Relaxed point defects in AgCdSb2O7 (P-4m2)

Each is one defect in a periodic cell, named by the atoms that it adds and removes. Nearby atoms may have rearranged, and its site needn't be the most stable one. Unless it was free, the lattice is the bulk crystal's, which may come from another functional.

One O vacancy (Ag8Cd8O55Sb16), relaxed in r2SCAN:
87
Lattice="7.2701 -7.2701 0 -7.2701 -7.2701 0 0 0 -10.2858" pbc="T T T"
O 0 -10.907 -9.733
O 0 -3.633 -9.733
Sb -1.815 -10.915 -9.012
Sb 1.815 -10.915 -9.012
Ag -1.747 -7.27 -8.977
Ag 1.747 -7.27 -8.977
Sb -1.815 -3.626 -9.012
Sb 1.815 -3.626 -9.012
Ag -5.272 -7.27 -8.873
Ag 5.272 -7.27 -8.873
O -3.635 -3.635 -8.254
O 3.635 -3.635 -8.254
O -1.469 -12.34 -7.688
O 1.469 -12.34 -7.688
O -1.446 -9.492 -7.694
O 1.446 -9.492 -7.694
O -3.438 -7.27 -7.669
O 3.438 -7.27 -7.669
O -1.446 -5.048 -7.694
O 1.446 -5.048 -7.694
O -1.469 -2.2 -7.688
O 1.469 -2.2 -7.688
O 0 -7.27 -7.164
O 0 0 -7.22
Sb 0 -12.731 -6.439
Cd -3.609 -9.119 -6.417
Sb 0 -9.098 -6.429
Cd 3.609 -9.119 -6.417
Cd -3.609 -5.421 -6.417
Sb 0 -5.443 -6.429
Cd 3.609 -5.421 -6.417
Sb 0 -1.809 -6.439
O 0 -10.914 -5.652
O 0 -3.626 -5.652
O -1.444 -8.714 -5.143
O 1.444 -8.714 -5.143
O -5.836 -5.836 -5.143
O -1.444 -5.826 -5.143
O 1.444 -5.826 -5.143
O 5.836 -5.836 -5.143
O -3.635 -3.635 -5.143
O 3.635 -3.635 -5.143
O -1.434 -1.434 -5.143
O 1.434 -1.434 -5.143
O -3.643 -7.27 -4.634
O 3.643 -7.27 -4.634
Cd -1.849 -10.88 -3.869
Cd 1.849 -10.88 -3.869
Sb -1.828 -7.27 -3.856
Sb 1.828 -7.27 -3.856
Cd -1.849 -3.66 -3.869
Cd 1.849 -3.66 -3.869
Sb -5.461 -7.27 -3.847
Sb 5.461 -7.27 -3.847
O 0 -7.27 -3.121
O 0 0 -3.067
O 0 -10.707 -2.616
O -5.071 -8.74 -2.599
O -2.223 -8.716 -2.591
O 2.223 -8.716 -2.591
O 5.071 -8.74 -2.599
O -5.071 -5.8 -2.599
O -2.223 -5.824 -2.591
O 2.223 -5.824 -2.591
O 5.071 -5.8 -2.599
O 0 -3.834 -2.616
O -3.635 -3.635 -2.031
O 3.635 -3.635 -2.031
Ag 0 -12.542 -1.412
Ag 0 -1.998 -1.412
Sb -3.646 -9.085 -1.274
Sb 3.646 -9.085 -1.274
Ag 0 -9.016 -1.309
Sb -3.646 -5.455 -1.274
Ag 0 -5.524 -1.309
Sb 3.646 -5.455 -1.274
O -3.642 -7.27 -0.553
O 3.642 -7.27 -0.553
O -2.204 -9.472 0
O 2.204 -9.472 0
O 0 -7.27 0
O -5.104 -5.103 0
O -2.204 -5.068 0
O 2.204 -5.068 0
O 5.104 -5.103 0
O -2.166 -2.168 0
O 2.166 -2.168 0
